Relaxed structures from a DFT study of gaseous Ge(dmamp); name: (1-dimethylamino-2-methyl-2-propoxo)germanium

They can include metastable forms and fragments. An ion may have rearranged or come apart. Learned potentials proposed many of the starting structures.

The neutral form of Ge(dmamp) (6 C, 1 Ge, 14 H, 1 N and 1 O atoms, doublet), relaxed in ωB97X-D3(BJ):
23
pbc="F F F"
Ge 0.117 -1.517 -1.848
O -0.303 0.277 -1.919
C 0.017 1.028 -0.77
C -0.734 2.361 -0.837
C 1.528 1.291 -0.702
C -0.516 0.226 0.441
N -0.192 -1.214 0.326
C 1.018 -1.587 1.075
C -1.318 -2.061 0.755
H -1.815 2.184 -0.944
H -0.558 2.971 0.064
H -0.393 2.93 -1.715
H 1.818 1.936 -1.545
H 2.096 0.354 -0.804
H 1.817 1.792 0.237
H -0.15 0.625 1.403
H -1.611 0.317 0.43
H 1.29 -2.624 0.832
H 0.846 -1.502 2.163
H 1.852 -0.938 0.79
H -2.2 -1.832 0.143
H -1.552 -1.9 1.823
H -1.055 -3.117 0.601

The cation of Ge(dmamp) (6 C, 1 Ge, 14 H, 1 N and 1 O atoms, charge +1, singlet), relaxed in ωB97X-D3(BJ):
23
pbc="F F F"
Ge -1.92 -1.346 0.057
O -0.401 -1.723 -0.694
C 0.727 -0.812 -0.66
C 1.976 -1.63 -0.35
C 0.846 -0.158 -2.036
C 0.46 0.179 0.499
N -0.999 0.411 0.715
C -1.539 1.534 -0.094
C -1.307 0.638 2.151
H 2.853 -0.971 -0.26
H 2.166 -2.349 -1.16
H 1.856 -2.187 0.591
H 1.689 0.55 -2.053
H -0.067 0.378 -2.331
H 1.033 -0.933 -2.792
H 0.848 -0.26 1.428
H 0.97 1.14 0.338
H -1.337 1.369 -1.159
H -1.07 2.48 0.217
H -2.625 1.607 0.062
H -0.782 1.534 2.515
H -0.985 -0.231 2.743
H -2.39 0.779 2.274

The anion of Ge(dmamp) (6 C, 1 Ge, 14 H, 1 N and 1 O atoms, charge -1, triplet), relaxed in ωB97X-D3(BJ):
23
pbc="F F F"
Ge -1.952 0.373 -3.162
O -1.333 0.068 -1.388
C -0.384 0.838 -0.696
C -0.933 2.26 -0.472
C 0.946 0.91 -1.46
C -0.163 0.207 0.698
N 0.603 -1.038 0.73
C 1.017 -1.354 2.081
C -0.109 -2.162 0.138
H -1.858 2.215 0.126
H -0.203 2.911 0.04
H -1.187 2.702 -1.449
H 0.782 1.403 -2.431
H 1.329 -0.103 -1.647
H 1.708 1.471 -0.891
H 0.39 0.935 1.317
H -1.166 0.07 1.162
H 1.63 -2.271 2.081
H 0.156 -1.523 2.771
H 1.627 -0.535 2.497
H -0.443 -1.902 -0.873
H -1.015 -2.436 0.727
H 0.559 -3.04 0.102
